Relaxed crystal structures

NbBO4 (I41/amd), relaxed in r2SCAN+D4:
{"group": "I4_1/amd", "origin": 2, "cell": {"a": 6.226, "c": 5.469}, "sites": [["Nb", "4a", 0, 0.75, 0.125], ["B", "4b", 0, 0.25, 0.375], ["O", "16h", 0, 0.0717, 0.2001]]}

NbO(AsO4) (C2), relaxed in r2SCAN+D4:
{"group": "C2", "cell": {"a": 9.353, "b": 4.016, "c": 6.535, "beta": 134.63}, "sites": [["Nb", "2a", 0, 0.066, 0], ["As", "2b", 0, 0.7549, 0.5], ["O", "2a", 0, 0.5078, 0], ["O", "4c", 0.2967, 0.0207, 0.2484], ["O", "4c", 0.0476, 0.9966, 0.3438]]}

GaNbO4 (C2/m), relaxed in r2SCAN+D4:
{"group": "C2/m", "cell": {"a": 12.463, "b": 3.787, "c": 6.611, "beta": 107.9}, "sites": [["Nb", "4i", 0.1035, 0, 0.7324], ["Ga", "4i", 0.1975, 0, 0.316], ["O", "4i", 0.1376, 0, 0.0164], ["O", "4i", 0.2592, 0, 0.6457], ["O", "4i", 0.0545, 0, 0.3654], ["O", "4i", 0.3621, 0, 0.2978]]}

TaNbO5 (Cm), relaxed in r2SCAN+D4:
{"group": "Cm", "cell": {"a": 12.935, "b": 3.826, "c": 3.918, "beta": 90.58}, "sites": [["Nb", "2a", 0.147, 0, 0.06], ["Ta", "2a", 0.8547, 0, 0.9593], ["O", "2a", 0.0021, 0, 0.0041], ["O", "2a", 0.1517, 0, 0.5155], ["O", "2a", 0.8537, 0, 0.4915], ["O", "2a", 0.3179, 0, 1.0007], ["O", "2a", 0.6878, 0, 0.0066]]}

NbO2Cl (P4/nmm), relaxed in r2SCAN+D4:
{"group": "P4/nmm", "origin": 2, "cell": {"a": 5.239, "c": 5.718}, "sites": [["Nb", "2c", 0.25, 0.25, 0.0849], ["Cl", "2c", 0.25, 0.25, 0.4845], ["O", "4d", 0, 0, 0]]}

NbIO6 (P312), relaxed in r2SCAN+D4:
{"group": "P312", "cell": {"a": 5.246, "c": 4.99}, "sites": [["I", "1d", "1/3", "2/3", 0.5], ["Nb", "1f", "2/3", "1/3", 0.5], ["O", "6l", 0.3777, 0.394, 0.713]]}

NbO2I (P21/m), relaxed in r2SCAN+D4:
{"group": "P2_1/m", "cell": {"a": 3.926, "b": 3.765, "c": 10.778, "beta": 100.57}, "sites": [["Nb", "2e", 0.1141, 0.25, 0.1308], ["O", "2e", 0.5748, 0.25, 0.143], ["O", "2e", 0.973, 0.25, 0.9364], ["I", "2e", 0.1728, 0.75, 0.3461]]}

NbIO6 (P21/c), relaxed in r2SCAN+D4:
{"group": "P2_1/n", "cell": {"a": 5.111, "b": 5.281, "c": 7.361, "beta": 90}, "sites": [["I", "2a", 0, 0, 0], ["Nb", "2d", 0, 0, 0.5], ["O", "4e", 0.5998, 0.4835, 0.2577], ["O", "4e", 0.1895, 0.2914, 0.0486], ["O", "4e", 0.2066, 0.3046, 0.4493]]}

NbIO6 (P21), relaxed in r2SCAN+D4:
{"group": "P2_1", "cell": {"a": 5.31, "b": 7.354, "c": 5.08, "beta": 89.84}, "sites": [["I", "2a", -0.0007, 0, 0.5019], ["Nb", "2a", 0.4976, 0.0166, 0.0086], ["O", "2a", 0.4833, 0.2532, 0.1047], ["O", "2a", 0.0219, 0.7504, 0.6293], ["O", "2a", 0.2841, 0.0561, 0.6894], ["O", "2a", 0.7152, 0.9441, 0.3113], ["O", "2a", 0.1935, 0.9429, 0.2109], ["O", "2a", 0.8058, 0.0585, 0.7903]]}
